Relaxed point defects in BiSiTe3 (R-3)

Each is one defect in a periodic cell, named by the atoms that it adds and removes. Nearby atoms may have rearranged, and its site needn't be the most stable one. Unless it was free, the lattice is the bulk crystal's, which may come from another functional.

Si in place of one Te atom (Bi10Si11Te29, charge -4), relaxed in r2SCAN+rVV10:
50
Lattice="0 -8.4315 -7.2802 10.9528 -6.3236 0 -3.6509 -10.5393 7.2802" pbc="T T T"
Si 0.161 -8.432 -5.884
Te 6.064 -14.739 -5.378
Te 9.708 -16.815 -5.276
Te 9.723 -12.663 -5.288
Te 6.137 -10.398 -5.315
Te 2.508 -12.822 -5.211
Si 2.244 -8.48 -4.848
Te 4.941 -16.943 -2.078
Te 4.975 -12.668 -2.123
Te 4.817 -8.385 -2.083
Te 8.573 -18.999 -2.001
Te 1.04 -14.81 -1.973
Te 8.566 -14.689 -2.021
Te 1.171 -10.605 -2.04
Te 8.576 -10.59 -1.974
Te 1.276 -6.251 -2.039
Si 3.58 -18.973 -1.424
Si 3.692 -6.257 -1.261
Si 0.012 -12.689 -1.154
Si 7.341 -12.635 -1.209
Bi 7.305 -16.871 -0.051
Bi 3.456 -14.82 -0.15
Bi 3.675 -10.572 -0.104
Bi 7.307 -8.407 -0.055
Bi 0.056 -8.406 0.018
Bi 7.388 -21.159 0.068
Bi 0.15 -4.17 0.086
Bi -0.211 -20.487 0.398
Bi -0.22 -17.444 0.478
Si 3.594 -18.929 0.932
Si 7.308 -12.691 1.104
Si 3.666 -6.337 1.056
Si -0.011 -12.628 1.165
Te 5.981 -18.939 1.842
Te 6.067 -14.712 1.902
Te 2.436 -12.718 1.88
Te 6.128 -10.62 1.937
Te 2.583 -8.454 1.949
Te 2.533 -16.899 1.989
Te -1.146 -10.514 1.985
Te -1.273 -6.381 2.017
Te -1.225 -14.544 2.147
Te 1.439 -10.459 4.663
Te 1.167 -14.735 5.215
Te 4.937 -16.844 5.339
Te 4.919 -12.638 5.269
Te -2.447 -12.549 5.429
Te -2.372 -8.604 5.466
Si 7.28 -16.88 6.36
Bi 3.554 -14.666 7.183

Si in place of one Te atom (Bi10Si11Te29, charge +1, atomic moments summing to 0.4 μB), loosely relaxed in r2SCAN+rVV10:
50
Lattice="0 -8.4315 -7.2802 10.9528 -6.3236 0 -3.6509 -10.5393 7.2802" pbc="T T T"
Bi 7.351 -12.646 -7.204
Si 0.137 -8.391 -5.9
Te 5.952 -14.833 -5.391
Te 9.826 -16.886 -5.312
Te 2.486 -12.743 -5.294
Te 9.7 -12.7 -5.223
Te 6.102 -10.449 -5.248
Si 2.277 -8.018 -4.83
Te 1.412 -6.597 -2.637
Te 8.414 -14.788 -2.078
Te 4.911 -12.657 -2.095
Te 1.199 -10.666 -2.07
Te 4.937 -8.393 -2.092
Te 8.532 -19.012 -2.015
Te 4.83 -16.936 -1.999
Te 8.541 -10.629 -2.042
Te 1.103 -14.84 -1.939
Si 3.643 -6.361 -1.346
Si -0.018 -12.693 -1.204
Si 7.296 -12.672 -1.232
Si 3.649 -18.978 -1.102
Bi 3.656 -14.74 -0.069
Bi -0.049 -8.51 -0.139
Bi 7.288 -8.456 -0.079
Bi 0.055 -21.094 0.01
Bi 7.3 -21.072 -0.012
Bi 7.247 -16.878 -0.004
Bi 3.666 -10.571 -0.046
Bi -0.037 -4.164 0.043
Bi -0.019 -16.852 0.3
Si 3.561 -6.373 0.995
Si 7.297 -12.667 1.084
Si 0.03 -12.585 1.107
Si 3.679 -18.938 1.215
Te 6.124 -10.601 1.949
Te -1.143 -10.478 1.918
Te 2.408 -8.415 1.882
Te -1.268 -6.386 1.929
Te 6.101 -14.701 1.952
Te -1.201 -14.574 2.042
Te 2.411 -12.613 1.961
Te 6.064 -18.96 2.057
Te 2.564 -16.819 2.07
Te 1.144 -14.704 5.332
Te -2.479 -12.554 5.32
Te 4.836 -12.611 5.314
Te 5.009 -16.806 5.388
Te 1.256 -10.497 5.381
Te -2.388 -8.485 5.41
Si 7.388 -16.825 6.32

Si in place of one Te atom (Bi10Si11Te29, charge -1, atomic moments summing to 0.5 μB), relaxed in r2SCAN+rVV10:
50
Lattice="0 -8.4315 -7.2802 10.9528 -6.3236 0 -3.6509 -10.5393 7.2802" pbc="T T T"
Bi 3.534 -10.397 -7
Si 0.179 -8.415 -6.071
Te 9.8 -16.794 -5.328
Te 6.04 -14.759 -5.307
Te 9.795 -12.691 -5.316
Si 2.425 -8.414 -5.349
Te 2.458 -12.714 -5.229
Te 6.144 -10.482 -5.25
Te 1.147 -14.75 -2.053
Te 1.279 -6.333 -2.091
Te 8.572 -18.944 -2.039
Te 4.84 -16.948 -1.997
Te 8.455 -14.727 -2.036
Te 4.916 -12.642 -2.038
Te 1.221 -10.593 -2.024
Te 8.518 -10.603 -2
Te 4.828 -8.404 -2.016
Si 3.606 -18.985 -1.157
Si 0.019 -12.675 -1.219
Si 7.3 -12.65 -1.175
Si 3.67 -6.294 -1.222
Bi 3.576 -14.778 -0.076
Bi -0.006 -8.42 -0.075
Bi 7.295 -21.115 -0.036
Bi 7.306 -16.884 0.001
Bi 3.677 -10.544 -0.019
Bi 7.317 -8.408 -0.033
Bi 0.018 -4.2 -0.003
Bi -0.099 -16.985 0.282
Si 0.014 -12.651 1.103
Si 7.302 -12.659 1.138
Si 3.656 -6.308 1.099
Si 3.662 -18.968 1.159
Te 2.454 -8.363 1.928
Te 6.056 -18.992 1.995
Te 2.525 -16.889 2.037
Te -1.229 -14.652 2.022
Te 6.082 -14.699 1.951
Te 2.395 -12.67 1.971
Te -1.149 -10.576 1.963
Te 6.151 -10.573 1.981
Te -1.261 -6.361 1.983
Te 1.194 -14.793 5.244
Te 4.946 -16.835 5.3
Te -2.44 -12.606 5.321
Te 4.813 -12.611 5.263
Te 1.222 -10.533 5.34
Te -2.393 -8.503 5.324
Si 7.335 -16.859 6.176
Bi 3.613 -14.739 7.237

Si in place of one Te atom (Bi10Si11Te29, charge -3, atomic moments summing to 0.6 μB), relaxed in r2SCAN+rVV10:
50
Lattice="0 -8.4315 -7.2802 10.9528 -6.3236 0 -3.6509 -10.5393 7.2802" pbc="T T T"
Bi 3.456 -10.077 -6.932
Si 0.18 -8.427 -5.953
Te 9.739 -16.804 -5.296
Te 6.055 -14.754 -5.345
Te 9.757 -12.677 -5.297
Te 6.151 -10.415 -5.297
Te 2.516 -12.736 -5.245
Si 2.315 -8.463 -4.991
Te 4.912 -16.93 -2.052
Te 4.952 -12.652 -2.1
Te 4.821 -8.394 -2.06
Te 8.568 -18.986 -2.019
Te 1.079 -14.774 -2.027
Te 8.52 -14.702 -2.037
Te 1.181 -10.597 -2.037
Te 8.56 -10.589 -1.985
Te 1.273 -6.282 -2.032
Si 3.61 -18.97 -1.311
Si 0.011 -12.684 -1.188
Si 7.327 -12.636 -1.206
Si 3.686 -6.279 -1.234
Bi 3.487 -14.809 -0.148
Bi 3.672 -10.563 -0.087
Bi 7.309 -8.407 -0.052
Bi 7.358 -21.148 0.037
Bi 7.315 -16.874 -0.034
Bi 0.026 -8.414 -0.024
Bi 0.093 -4.181 0.07
Bi -0.2 -17.319 0.418
Si 3.652 -18.935 1.025
Si 7.304 -12.684 1.106
Si -0.004 -12.644 1.132
Si 3.663 -6.318 1.084
Te 6.033 -18.949 1.915
Te 6.064 -14.709 1.902
Te 2.415 -12.694 1.908
Te 6.135 -10.608 1.944
Te 2.522 -8.414 1.927
Te 2.542 -16.892 2
Te -1.148 -10.551 1.981
Te -1.274 -6.385 2.01
Te -1.199 -14.621 2.078
Te 1.357 -10.486 4.966
Te 1.173 -14.768 5.232
Te 4.926 -16.843 5.316
Te 4.887 -12.628 5.274
Te -2.453 -12.571 5.4
Te -2.389 -8.575 5.419
Si 7.281 -16.876 6.298
Bi 3.566 -14.691 7.206

Te in place of one Bi atom (Bi9Si10Te31, charge -1), relaxed in r2SCAN+rVV10:
50
Lattice="0 -8.4315 -7.2802 10.9528 -6.3236 0 -3.6509 -10.5393 7.2802" pbc="T T T"
Si -0.012 -8.437 -6.095
Te 9.721 -16.817 -5.276
Te 6.048 -14.806 -5.294
Te 9.772 -12.68 -5.268
Te 6.113 -10.497 -5.278
Te 2.382 -8.45 -5.256
Te 2.548 -12.779 -5.239
Te 1.27 -10.831 -2.475
Te 4.859 -8.407 -2.116
Te 8.495 -18.885 -1.957
Te 4.87 -16.938 -1.961
Te 1.16 -14.805 -1.988
Te 5.028 -12.719 -1.997
Te 1.24 -6.351 -1.992
Te 8.592 -14.742 -1.887
Te 8.559 -10.657 -1.907
Si 0.023 -12.627 -1.315
Si 3.661 -6.364 -1.238
Si 3.649 -18.971 -1.12
Si 7.374 -12.683 -1.015
Bi 3.531 -10.556 -0.279
Bi 7.289 -21.039 -0.013
Bi 0.012 -16.859 0.011
Bi 3.681 -14.754 0.004
Bi 7.274 -8.468 -0.01
Te 0.073 -8.38 -0.016
Bi 7.309 -4.235 0.003
Bi 3.599 -2.141 0.026
Bi 7.37 -16.836 0.089
Bi -0.034 -4.337 0.211
Si 0.03 -12.538 1.012
Si 3.681 -6.384 1.069
Si 3.658 -18.976 1.193
Si 7.274 -12.544 1.301
Te -1.174 -14.57 1.914
Te 2.394 -12.589 1.9
Te 5.891 -10.497 1.869
Te -1.068 -10.434 1.943
Te 2.444 -8.422 1.874
Te 2.493 -16.888 2.014
Te 6.042 -19.003 2.064
Te 6.075 -14.618 2.072
Te -1.443 -6.012 2.399
Te 4.918 -16.848 5.284
Te 1.178 -14.809 5.262
Te -2.506 -12.661 5.334
Te 4.796 -12.606 5.276
Te 1.253 -10.542 5.321
Te -2.456 -8.513 5.314
Si 7.298 -16.892 6.153

Te in place of one Bi atom (Bi9Si10Te31, charge -3), relaxed in r2SCAN+rVV10:
50
Lattice="0 -8.4315 -7.2802 10.9528 -6.3236 0 -3.6509 -10.5393 7.2802" pbc="T T T"
Si -0.027 -8.496 -6.104
Te 2.394 -8.574 -5.359
Te 6.07 -14.722 -5.311
Te 9.795 -12.708 -5.259
Te 6.094 -10.53 -5.324
Te 9.694 -16.824 -5.231
Te 2.552 -12.712 -5.228
Te 1.403 -5.893 -2.924
Te 1.187 -10.649 -2.113
Te 1.124 -14.759 -2.01
Te 8.392 -14.743 -1.966
Te 4.691 -8.441 -1.974
Te 8.543 -18.886 -1.905
Te 4.931 -16.913 -1.879
Te 4.865 -12.595 -1.892
Te 8.518 -10.712 -1.834
Si 3.676 -18.955 -1.156
Si 0.032 -12.616 -1.182
Si 3.343 -6.407 -1.213
Si 7.257 -12.741 -1.039
Te 0.799 -7.351 -0.584
Bi 0.018 -16.96 -0.063
Bi 3.571 -2.236 -0.101
Bi 7.288 -21.046 0.006
Bi 3.633 -14.748 -0.016
Bi 3.448 -10.455 0.039
Bi 7.256 -8.483 0.027
Bi 7.491 -16.768 0.138
Bi -0.058 -4.613 0.319
Si 0.031 -12.532 1.136
Si 3.676 -6.369 1.12
Si 3.658 -19.023 1.158
Si 7.244 -12.63 1.283
Te -1.105 -14.687 1.848
Te 2.454 -16.966 1.996
Te 2.389 -12.689 2.043
Te -1.009 -10.451 1.976
Te 6.008 -10.532 1.995
Te 6.028 -19.041 2.059
Te 6.014 -14.688 2.061
Te 2.547 -8.352 2.168
Te -1.434 -6.387 2.335
Te 1.297 -10.579 5.223
Te 4.887 -16.918 5.265
Te 4.863 -12.573 5.251
Te -2.505 -8.549 5.316
Te 1.212 -14.958 5.36
Te -2.59 -12.74 5.351
Si 7.272 -16.944 6.142
Bi 3.668 -14.789 7.252

Te in place of one Bi atom (Bi9Si10Te31, charge -5), loosely relaxed in r2SCAN+rVV10:
50
Lattice="0 -8.4315 -7.2802 10.9528 -6.3236 0 -3.6509 -10.5393 7.2802" pbc="T T T"
Si -0.035 -8.385 -6.071
Te 6.13 -14.694 -5.353
Te 2.383 -8.481 -5.353
Te 9.785 -16.817 -5.308
Te 2.514 -12.782 -5.298
Te 6.064 -10.518 -5.317
Te 9.95 -12.589 -5.133
Te 1.861 -5.358 -2.703
Te 1.234 -10.66 -2.236
Te 1.132 -14.743 -2.051
Te 8.525 -18.837 -1.977
Te 8.331 -14.786 -1.985
Te 8.495 -10.748 -1.876
Te 4.642 -8.489 -1.922
Te 4.952 -16.907 -1.818
Te 4.853 -12.618 -1.839
Si 0.034 -12.577 -1.289
Si 3.624 -18.935 -1.159
Si 7.263 -12.763 -1.017
Si 2.961 -6.81 -1.005
Te 0.671 -7.819 -0.356
Bi 3.589 -2.299 -0.151
Bi 7.189 -21.033 -0.084
Bi -0.062 -16.926 -0.1
Bi 0.136 -4.982 -0.066
Bi 3.601 -14.754 0.024
Bi 3.458 -10.468 0.086
Bi 7.353 -8.491 0.061
Bi 7.491 -16.803 0.157
Si 0.005 -12.481 1.02
Si 3.613 -19.016 1.159
Si 3.698 -6.444 1.188
Si 7.29 -12.641 1.309
Te -1.234 -14.575 1.632
Te 2.383 -16.968 1.998
Te 6.004 -10.551 1.97
Te -0.986 -10.434 1.979
Te 5.98 -19.035 2.064
Te 6.011 -14.683 2.078
Te 2.298 -12.739 2.066
Te 2.838 -8.45 2.426
Te -1.42 -6.321 2.353
Te 4.758 -12.516 5.132
Te 1.246 -10.54 5.222
Te 4.875 -16.887 5.281
Te -2.56 -12.574 5.286
Te -2.564 -8.462 5.251
Te 1.277 -14.963 5.521
Si 7.26 -16.856 6.166
Bi 3.69 -14.73 7.239

Te in place of one Bi atom (Bi9Si10Te31, charge -2, atomic moments summing to 0.6 μB), relaxed in r2SCAN+rVV10:
50
Lattice="0 -8.4315 -7.2802 10.9528 -6.3236 0 -3.6509 -10.5393 7.2802" pbc="T T T"
Si -0.014 -8.506 -6.088
Te 6.004 -14.741 -5.395
Te 2.421 -8.586 -5.366
Te 2.529 -12.704 -5.31
Te 6.095 -10.524 -5.344
Te 9.689 -16.799 -5.177
Te 9.819 -12.721 -5.233
Te 1.503 -6.188 -2.596
Te 1.161 -10.625 -2.083
Te 1.127 -14.741 -2.001
Te 8.324 -14.746 -2.009
Te 4.863 -8.479 -2.03
Te 8.542 -18.893 -1.888
Te 4.934 -16.911 -1.919
Te 4.87 -12.627 -1.927
Te 8.503 -10.697 -1.873
Si 3.717 -6.331 -1.348
Si 3.694 -18.952 -1.16
Si 0.022 -12.614 -1.149
Si 7.245 -12.712 -1.04
Te 0.222 -7.403 -0.381
Bi 3.704 -23.207 -0.001
Bi 7.317 -21.057 0.045
Bi 0.024 -16.923 -0.049
Bi 3.641 -14.771 -0.022
Bi 3.47 -10.481 -0.029
Bi 7.287 -8.488 0.015
Bi 7.489 -16.791 0.166
Bi -0.147 -4.527 0.318
Si 3.619 -6.335 0.998
Si 3.667 -19.012 1.152
Si 0.023 -12.573 1.171
Si 7.218 -12.639 1.289
Te -1.103 -14.715 1.945
Te 2.468 -16.956 1.99
Te 2.418 -12.641 1.995
Te -1.035 -10.493 2.023
Te 6.012 -10.528 1.989
Te 2.488 -8.313 2.011
Te 6.039 -19.022 2.058
Te 5.997 -14.698 2.062
Te -1.474 -6.378 2.388
Te 1.344 -14.837 5.215
Te 1.31 -10.542 5.218
Te 4.902 -16.909 5.28
Te 4.889 -12.584 5.285
Te -2.5 -8.556 5.34
Te -2.598 -12.756 5.358
Si 7.277 -16.954 6.158
Bi -0.08 -12.715 7.155

Te in place of one Bi atom (Bi9Si10Te31, charge -4, atomic moments summing to 0.6 μB), relaxed in r2SCAN+rVV10:
50
Lattice="0 -8.4315 -7.2802 10.9528 -6.3236 0 -3.6509 -10.5393 7.2802" pbc="T T T"
Si -0.035 -8.472 -6.103
Te 2.38 -8.502 -5.351
Te 9.782 -16.881 -5.301
Te 6.126 -14.703 -5.291
Te 2.542 -12.742 -5.26
Te 9.795 -12.685 -5.255
Te 6.063 -10.504 -5.35
Te 1.407 -5.797 -2.795
Te 1.211 -10.654 -2.23
Te 1.129 -14.75 -2.035
Te 4.705 -8.435 -1.967
Te 8.521 -18.855 -1.938
Te 4.943 -16.896 -1.873
Te 8.42 -14.732 -1.948
Te 4.876 -12.602 -1.872
Te 8.499 -10.709 -1.845
Si 0.029 -12.59 -1.267
Si 3.653 -18.929 -1.166
Si 3.21 -6.539 -1.105
Si 7.275 -12.738 -1.012
Te 0.821 -7.682 -0.296
Bi -0.038 -16.9 -0.059
Bi 3.548 -2.247 -0.13
Bi 7.272 -21.034 0.004
Bi 3.619 -14.749 0.003
Bi 3.467 -10.458 -0.016
Bi 7.503 -16.764 0.132
Bi 7.321 -8.498 0.072
Bi 0.088 -4.875 0.086
Si 0.019 -12.499 1.044
Si 3.635 -18.997 1.149
Si 3.722 -6.408 1.188
Si 7.259 -12.626 1.312
Te -1.143 -14.606 1.839
Te -0.969 -10.406 1.925
Te 2.416 -16.946 1.99
Te 2.358 -12.691 2.005
Te 5.971 -10.539 1.97
Te 6 -19.021 2.063
Te 6.011 -14.684 2.068
Te 2.73 -8.417 2.332
Te -1.443 -6.301 2.375
Te 4.822 -12.55 5.231
Te 1.266 -10.548 5.239
Te 4.873 -16.917 5.278
Te -2.572 -12.663 5.28
Te -2.539 -8.505 5.293
Te 1.141 -14.995 5.423
Si 7.268 -16.915 6.139
Bi 3.632 -14.776 7.228

Te in place of one Si atom (Bi10Si9Te31, charge +2), relaxed in r2SCAN+rVV10:
50
Lattice="0 -8.4315 -7.2802 10.9528 -6.3236 0 -3.6509 -10.5393 7.2802" pbc="T T T"
Bi 3.656 -10.491 -7.182
Te -0.108 -8.662 -5.946
Te 5.957 -14.804 -5.505
Te 2.398 -12.721 -5.341
Te 6.143 -10.492 -5.276
Te 9.652 -12.597 -5.158
Te 2.629 -8.43 -4.837
Te 4.562 -8.302 -2.388
Te 4.919 -12.686 -2.093
Te 8.476 -10.648 -2.136
Te 1.118 -6.195 -2.111
Te 4.92 -16.931 -1.958
Te 8.449 -14.803 -2.038
Te 1.275 -10.721 -1.967
Te 8.631 -18.995 -1.894
Te 1.164 -14.837 -1.925
Si 3.527 -6.211 -1.335
Si 7.302 -12.693 -1.231
Si 3.708 -18.953 -1.083
Si 0.06 -12.74 -1.054
Bi 7.107 -8.294 -0.481
Bi 3.722 -14.75 -0.068
Bi 3.638 -10.565 -0.082
Bi 0.002 -8.471 -0.085
Bi 3.615 -23.099 -0.025
Bi -0.096 -4.285 -0.045
Bi 7.353 -21.038 0.109
Bi 7.354 -16.86 0.081
Bi 0.125 -16.872 0.229
Si 3.568 -6.322 0.983
Si 7.415 -12.669 1.089
Si 3.734 -18.952 1.23
Si 0.09 -12.597 1.252
Te 8.866 -8.833 1.921
Te 2.462 -8.393 1.878
Te -1.165 -6.45 1.947
Te 6.135 -14.626 1.986
Te 2.528 -12.574 1.995
Te -1.086 -10.499 2.031
Te 6.426 -10.509 2.016
Te 6.11 -18.978 2.117
Te 2.624 -16.83 2.069
Te -1.111 -14.632 2.115
Te 4.912 -16.741 5.166
Te 1.147 -14.656 5.289
Te -2.469 -12.596 5.3
Te 4.92 -12.563 5.335
Te 1.307 -10.486 5.401
Te -2.388 -8.492 5.457
Si 7.302 -16.863 6.048

Te in place of one Si atom (Bi10Si9Te31, charge -2), loosely relaxed in r2SCAN+rVV10:
50
Lattice="0 -8.4315 -7.2802 10.9528 -6.3236 0 -3.6509 -10.5393 7.2802" pbc="T T T"
Bi 7.439 -12.629 -7.008
Te 0.281 -9.339 -5.738
Te 2.555 -12.642 -5.252
Te 6.147 -10.37 -5.296
Te 5.996 -14.792 -5.211
Te 2.947 -8.212 -5.212
Te 9.699 -12.526 -5.081
Te 9.023 -17.483 -4.813
Te 1.149 -14.669 -2.203
Te 8.428 -14.664 -2.161
Te 4.924 -12.536 -2.194
Te 0.986 -10.577 -2.227
Te 4.86 -16.975 -2.1
Te 4.848 -8.277 -2.036
Te 1.24 -6.128 -1.98
Te 8.447 -19.177 -1.92
Te 8.543 -10.482 -1.944
Si -0.077 -12.663 -1.299
Si 7.307 -12.568 -1.287
Si 3.694 -19.005 -1.173
Si 3.644 -6.222 -1.18
Bi 3.545 -10.493 -0.256
Bi 3.656 -14.69 -0.238
Bi -0.067 -8.336 -0.205
Bi 7.322 -16.895 -0.096
Bi 0.073 -20.995 -0.008
Bi 0.105 -16.806 -0.024
Bi 7.243 -8.476 0.068
Bi 7.219 -21.172 0.343
Bi -0.022 -3.953 0.293
Si 0.014 -12.625 1.019
Si 7.25 -12.643 1.016
Si 3.702 -18.871 1.137
Si 3.64 -6.305 1.13
Te 6.047 -14.683 1.831
Te 2.413 -12.631 1.818
Te 5.894 -10.651 1.815
Te 2.39 -8.373 1.838
Te 2.613 -16.732 1.928
Te -1.142 -10.548 1.865
Te -1.331 -6.472 1.906
Te -1.069 -14.682 2
Te 6.065 -18.791 2.059
Te -2.404 -12.629 5.182
Te 1.313 -10.531 5.232
Te 1.292 -14.76 5.349
Te 4.876 -12.674 5.379
Te 5.001 -16.862 5.518
Te -2.517 -8.568 5.585
Si 7.388 -17.054 6.351

Te in place of one Si atom (Bi10Si9Te31, charge -4), loosely relaxed in r2SCAN+rVV10:
50
Lattice="0 -8.4315 -7.2802 10.9528 -6.3236 0 -3.6509 -10.5393 7.2802" pbc="T T T"
Te 2.551 -8.197 -5.694
Te 9.887 -12.789 -5.488
Te 2.574 -12.59 -5.462
Te 6.021 -14.739 -5.405
Te 6.145 -10.414 -5.315
Te -0.008 -10.027 -5.21
Te 4.566 -8.371 -2.32
Te 1.331 -14.496 -2.184
Te 8.504 -10.57 -2.069
Te 4.981 -16.919 -1.958
Te 8.476 -14.671 -1.996
Te 4.959 -12.602 -2.042
Te 1.142 -10.486 -1.956
Te 1.139 -6.216 -2.036
Te 8.629 -18.948 -1.876
Si 3.584 -6.269 -1.367
Si 3.722 -18.952 -1.165
Si 0.068 -12.606 -1.136
Si 7.337 -12.59 -1.133
Bi 0.028 -16.778 -0.262
Bi 7.172 -8.351 -0.253
Bi 3.616 -10.457 -0.166
Si -3.462 -18.775 -0.105
Bi 3.775 -23.216 -0.007
Bi 3.691 -14.736 -0.028
Bi -0.034 -8.264 0.009
Bi 0.048 -3.858 0.015
Bi 7.312 -21.185 0.055
Bi 7.389 -16.921 0.115
Si 3.691 -6.232 0.946
Si 3.685 -18.924 1.156
Si 0.052 -12.665 1.176
Si 7.301 -12.669 1.192
Te 2.541 -16.827 1.941
Te -1.109 -14.758 1.949
Te 2.457 -12.616 1.944
Te 2.512 -8.262 1.876
Te 6.099 -14.737 1.99
Te 5.858 -10.769 2.005
Te 6.056 -18.919 2.063
Te -1.08 -10.591 2.07
Te -1.285 -6.415 2.088
Te 8.447 -9.067 2.309
Te 1.239 -14.826 5.132
Te 1.383 -10.448 5.102
Te 4.874 -12.605 5.288
Te -2.524 -8.441 5.341
Te -2.481 -12.445 5.361
Te 5.093 -16.883 5.499
Bi 0.032 -12.531 7.093

Te in place of one Si atom (Bi10Si9Te31, charge -6), relaxed in r2SCAN+rVV10:
50
Lattice="0 -8.4315 -7.2802 10.9528 -6.3236 0 -3.6509 -10.5393 7.2802" pbc="T T T"
Te 2.402 -8.567 -5.777
Te 9.749 -12.683 -5.668
Te 9.484 -16.46 -5.535
Te 6.063 -14.716 -5.403
Te 2.586 -12.502 -5.375
Te 6.038 -10.479 -5.415
Te 0.333 -8.572 -3.53
Te 1.264 -14.765 -2.078
Te 4.344 -8.503 -2.099
Te 8.75 -18.757 -2.027
Te 8.506 -10.678 -2.02
Te 4.965 -16.934 -1.9
Te 8.149 -14.698 -1.866
Te 4.882 -12.508 -1.817
Te 1.233 -5.773 -1.839
Te 1.514 -10.95 -1.668
Si 3.616 -6.256 -1.254
Si 3.676 -18.982 -1.229
Si 0.076 -12.84 -1.009
Si 7.228 -12.563 -0.953
Bi 0.042 -8.35 -0.631
Bi 7.316 -8.36 -0.273
Bi 7.289 -21.231 -0.172
Bi -0.08 -17.05 -0.214
Bi 3.629 -14.817 0.054
Bi 7.416 -16.971 0.212
Bi -0.11 -3.91 0.211
Bi 3.755 -10.487 0.316
Si 3.649 -19.034 1.092
Si 3.679 -6.195 1.062
Si -0.023 -12.861 1.288
Si 7.356 -12.58 1.36
Te 2.391 -8.17 1.91
Te 6.016 -19.069 2.001
Te 2.498 -16.98 1.961
Te -1.26 -14.941 1.982
Te -1.207 -6.44 2.014
Te 6.115 -14.693 2.064
Te 2.386 -12.816 2.136
Te -1.047 -10.696 2.064
Te 6.301 -10.497 2.249
Te 1.221 -14.951 4.924
Te 1.362 -10.479 4.988
Te 4.812 -12.592 5.101
Te 4.99 -16.848 5.261
Te -2.678 -12.514 5.336
Te -2.543 -8.606 5.27
Bi -0.084 -12.605 6.881
Si 7.226 -16.829 7.072
Bi 3.681 -14.743 7.095

Te in place of one Si atom (Bi10Si9Te31, charge +1, atomic moments summing to 0.6 μB), relaxed in r2SCAN+rVV10:
50
Lattice="0 -8.4315 -7.2802 10.9528 -6.3236 0 -3.6509 -10.5393 7.2802" pbc="T T T"
Te -0.013 -8.48 -5.788
Te 6.023 -14.753 -5.31
Te 2.463 -12.702 -5.296
Te 6.157 -10.452 -5.292
Te 9.477 -17.224 -5.181
Te 9.588 -12.38 -5.158
Te 2.817 -8.436 -5.045
Te 8.478 -14.722 -2.067
Te 4.909 -12.62 -2.1
Te 1.148 -10.624 -2.066
Te 4.807 -8.362 -2.083
Te 1.238 -6.313 -2.065
Te 8.55 -19.001 -2.007
Te 4.873 -16.917 -2.043
Te 1.159 -14.751 -2.028
Te 8.485 -10.576 -1.983
Si 3.675 -18.956 -1.178
Si -0.009 -12.676 -1.176
Si 7.289 -12.656 -1.218
Si 3.625 -6.299 -1.205
Bi 3.678 -14.738 -0.119
Bi 3.611 -10.569 -0.056
Bi -0.005 -8.463 -0.076
Bi 0.045 -21.062 0.019
Bi 7.307 -21.005 0.017
Bi 7.328 -16.846 -0.019
Bi 7.199 -8.454 -0.043
Bi -0.025 -4.316 0.022
Bi 0.114 -16.844 0.081
Si 3.704 -18.931 1.136
Si 7.285 -12.661 1.095
Si 0.013 -12.634 1.14
Si 3.638 -6.332 1.111
Te 6.096 -14.706 1.934
Te 6.076 -10.605 1.936
Te 2.446 -8.394 1.929
Te 6.079 -18.924 2.02
Te 2.574 -16.835 1.99
Te -1.172 -14.677 2.016
Te 2.417 -12.64 1.95
Te -1.157 -10.554 1.975
Te -1.277 -6.41 1.969
Te 4.92 -16.861 5.334
Te 1.169 -14.763 5.266
Te 4.857 -12.599 5.275
Te 1.275 -10.518 5.292
Te -2.481 -12.611 5.358
Te -2.438 -8.509 5.417
Si 7.302 -16.876 6.146
Bi 3.618 -14.711 7.257

Te in place of one Si atom (Bi10Si9Te31, charge -1, atomic moments summing to 0.6 μB), relaxed in r2SCAN+rVV10:
50
Lattice="0 -8.4315 -7.2802 10.9528 -6.3236 0 -3.6509 -10.5393 7.2802" pbc="T T T"
Bi 7.361 -12.586 -7.09
Te 0.186 -8.898 -5.437
Te 2.498 -12.657 -5.302
Te 5.994 -14.783 -5.234
Te 6.174 -10.365 -5.239
Te 2.997 -8.231 -5.223
Te 9.305 -17.479 -5.097
Te 9.619 -12.343 -5.118
Te 1.137 -14.686 -2.213
Te 8.439 -14.678 -2.181
Te 4.909 -12.563 -2.184
Te 1.096 -10.617 -2.174
Te 4.848 -16.964 -2.098
Te 1.281 -6.262 -2.101
Te 8.466 -19.085 -2.006
Te 8.499 -10.506 -1.975
Te 4.871 -8.322 -2.034
Si -0.072 -12.677 -1.298
Si 7.288 -12.604 -1.295
Si 3.671 -18.986 -1.171
Si 3.666 -6.255 -1.22
Bi 3.643 -14.704 -0.231
Bi 3.592 -10.515 -0.185
Bi -0.04 -8.417 -0.221
Bi 7.313 -16.873 -0.106
Bi 0.093 -21.017 0.042
Bi 0.122 -16.781 -0.012
Bi 7.216 -8.474 0.053
Bi -0.06 -4.292 0.112
Bi 7.246 -21.076 0.212
Si 7.242 -12.672 1.016
Si 0.003 -12.627 1.021
Si 3.712 -18.871 1.143
Si 3.639 -6.303 1.093
Te 6.029 -14.703 1.826
Te 2.4 -12.64 1.829
Te 2.397 -8.369 1.832
Te 2.632 -16.734 1.942
Te 5.943 -10.678 1.878
Te -1.158 -10.554 1.874
Te -1.35 -6.545 1.937
Te 6.087 -18.787 2.03
Te -1.121 -14.653 2.005
Te 1.256 -14.767 5.286
Te 4.845 -12.648 5.343
Te 1.287 -10.516 5.252
Te -2.477 -12.626 5.465
Te 5.021 -16.853 5.587
Te -2.509 -8.607 5.619
Si 7.35 -16.988 6.571
